Relaxed structures: P63/mmc WS2(0001) on R-3m SrNiF6(11-20)

9 cells of WS2(0001) on 3 of SrNiF6(11-20), with [4-510] along [2-201]; the film is strained by +2.9% and +0.1% in the plane and −0.2% along its normal. The learned potential PET-MAD placed the film on the substrate, for up to three pairs of terminations. DFT then relaxed up to 6 Å on each side of the interface, with the rest of the substrate held and the rest of the film rigid, and the same atoms of each slab alone.

The strained slab of P63/mmc WS2(0001) alone (72 S and 36 W atoms), relaxed in r2SCAN+rVV10:
108
Lattice="-6.1036 5.8058 0 -7.7654 -5.8058 0 0 0 34.56" pbc="T T F"
S -8.305 -2.857 6.456
S -11.202 -1.567 6.456
S -5.716 -0.922 6.456
S -8.614 0.369 6.455
S -3.128 1.014 6.456
S -11.511 1.659 6.456
S -6.025 2.304 6.456
S -8.923 3.594 6.456
S -6.334 5.529 6.456
W -7.24 -4.368 8.003
W -10.137 -3.078 8.003
W -4.651 -2.433 8.003
W -7.549 -1.143 8.003
W -2.063 -0.498 8.003
W -10.446 0.147 8.003
W -4.96 0.792 8.002
W -7.858 2.083 8.003
W -5.269 4.018 8.002
S -8.305 -2.857 9.547
S -11.202 -1.567 9.547
S -5.716 -0.922 9.547
S -8.614 0.368 9.547
S -3.128 1.013 9.547
S -11.511 1.658 9.547
S -6.025 2.303 9.547
S -8.922 3.594 9.547
S -6.334 5.529 9.547
S -9.05 -4.562 12.601
S -6.462 -2.627 12.601
S -9.359 -1.337 12.601
S -3.873 -0.692 12.601
S -12.257 -0.047 12.601
S -6.771 0.598 12.601
S -9.668 1.889 12.601
S -4.182 2.534 12.601
S -7.08 3.824 12.601
W -7.217 -4.343 14.15
W -10.115 -3.053 14.15
W -4.629 -2.408 14.15
W -7.526 -1.118 14.15
W -2.04 -0.473 14.15
W -10.424 0.173 14.15
W -4.938 0.818 14.15
W -7.835 2.108 14.15
W -5.247 4.043 14.15
S -9.05 -4.563 15.7
S -6.462 -2.627 15.7
S -9.359 -1.337 15.7
S -3.873 -0.692 15.7
S -12.257 -0.047 15.7
S -6.771 0.598 15.7
S -9.668 1.888 15.7
S -4.182 2.533 15.7
S -7.08 3.823 15.7
S -7.216 -4.342 18.8
S -10.113 -3.052 18.8
S -4.627 -2.407 18.8
S -7.525 -1.117 18.8
S -2.039 -0.471 18.8
S -10.422 0.174 18.8
S -4.936 0.819 18.8
S -7.834 2.109 18.8
S -5.245 4.044 18.8
W -9.049 -4.562 20.349
W -6.46 -2.627 20.349
W -9.358 -1.336 20.349
W -3.872 -0.691 20.349
W -12.255 -0.046 20.349
W -6.769 0.599 20.349
W -9.667 1.889 20.349
W -4.181 2.534 20.349
W -7.078 3.824 20.349
S -7.216 -4.343 21.898
S -10.113 -3.053 21.898
S -4.628 -2.408 21.898
S -7.525 -1.117 21.898
S -2.039 -0.472 21.898
S -10.422 0.173 21.898
S -4.936 0.818 21.898
S -7.834 2.108 21.898
S -5.245 4.043 21.898
S -9.045 -4.558 24.953
S -6.457 -2.622 24.953
S -9.354 -1.332 24.953
S -3.868 -0.687 24.953
S -12.251 -0.042 24.953
S -6.766 0.603 24.953
S -9.663 1.893 24.953
S -4.177 2.538 24.953
S -7.074 3.829 24.953
W -7.212 -4.339 26.502
W -10.11 -3.049 26.502
W -4.624 -2.404 26.502
W -7.521 -1.114 26.502
W -2.035 -0.469 26.502
W -10.419 0.176 26.502
W -4.933 0.821 26.502
W -7.83 2.112 26.502
W -5.242 4.047 26.502
S -9.044 -4.559 28.052
S -6.455 -2.623 28.052
S -9.352 -1.333 28.052
S -3.867 -0.688 28.052
S -12.25 -0.043 28.052
S -6.764 0.602 28.052
S -9.661 1.892 28.052
S -4.175 2.537 28.052
S -7.073 3.827 28.052
